Relaxed structures: Pm-3m TbHg(100) on Fm-3m KF(100)

1 cell of TbHg(100) on 1 of KF(100), with [001] along [011]; the film is strained by +1.0% and +1.0% in the plane and −1.1% along its normal. The learned potential PET-MAD placed the film on the substrate, for up to three pairs of terminations. DFT then relaxed up to 6 Å on each side of the interface, with the rest of the substrate held and the rest of the film rigid, and the same atoms of each slab alone.

The interface (7 F, 4 Hg, 7 K and 4 Tb atoms), relaxed in r2SCAN+rVV10:
22
Lattice="3.7311 0 0 0 3.7311 0 0 0 44.8" pbc="T T F"
K 0 0 6.867
F 1.865 1.864 6.889
F 0.004 0.005 9.501
K 1.875 1.873 9.513
K 0 0 12.157
F 1.866 1.866 12.157
F 0 0 14.795
K 1.866 1.866 14.795
K 0 0 17.433
F 1.866 1.866 17.433
F 3.719 0.012 20.094
K 1.853 1.878 20.064
K 3.71 0.033 22.733
F 1.844 1.899 23.058
Tb 1.844 1.901 25.412
Hg 3.708 0.038 27.042
Tb 1.845 1.904 29.034
Hg 3.71 0.039 30.875
Tb 1.845 1.905 32.701
Hg 3.712 0.045 34.523
Tb 1.843 1.899 36.391
Hg 3.707 0.031 38.014

The strained slab of Pm-3m TbHg(100) alone (4 Hg and 4 Tb atoms), relaxed in r2SCAN+rVV10:
8
Lattice="3.7311 0 0 0 3.7311 0 0 0 25.6" pbc="T T F"
Tb 1.85 1.917 6.551
Hg 3.716 0.052 8.036
Tb 1.849 1.914 10.107
Hg 3.714 0.049 11.917
Tb 1.849 1.914 13.744
Hg 3.716 0.055 15.565
Tb 1.846 1.908 17.433
Hg 3.711 0.04 19.057

The interface (7 F, 4 Hg, 7 K and 4 Tb atoms), relaxed in r2SCAN+rVV10:
22
Lattice="3.7311 0 0 0 3.7311 0 0 0 44.8" pbc="T T F"
K 0 0 6.81
F 1.865 1.864 6.833
F 0.004 0.005 9.444
K 1.875 1.873 9.457
K 0 0 12.1
F 1.866 1.866 12.1
F 0 0 14.738
K 1.866 1.866 14.738
K 0 0 17.377
F 1.866 1.866 17.377
F 3.716 0.015 20.022
K 1.85 1.881 20.023
F 1.841 1.889 22.629
K 3.708 0.024 22.686
Hg 1.822 1.897 25.39
Tb 3.688 0.031 27.068
Hg 1.819 1.906 29.019
Tb 3.685 0.041 30.819
Hg 1.819 1.907 32.645
Tb 3.686 0.038 34.429
Hg 1.819 1.911 36.395
Tb 3.686 0.038 38.012

The strained slab of Pm-3m TbHg(100) alone (4 Hg and 4 Tb atoms), relaxed in r2SCAN+rVV10:
8
Lattice="3.7311 0 0 0 3.7311 0 0 0 25.6" pbc="T T F"
Hg 1.812 1.91 6.473
Tb 3.678 0.044 8.103
Hg 1.81 1.913 10.048
Tb 3.676 0.049 11.849
Hg 1.811 1.914 13.675
Tb 3.677 0.045 15.46
Hg 1.81 1.918 17.425
Tb 3.678 0.045 19.043
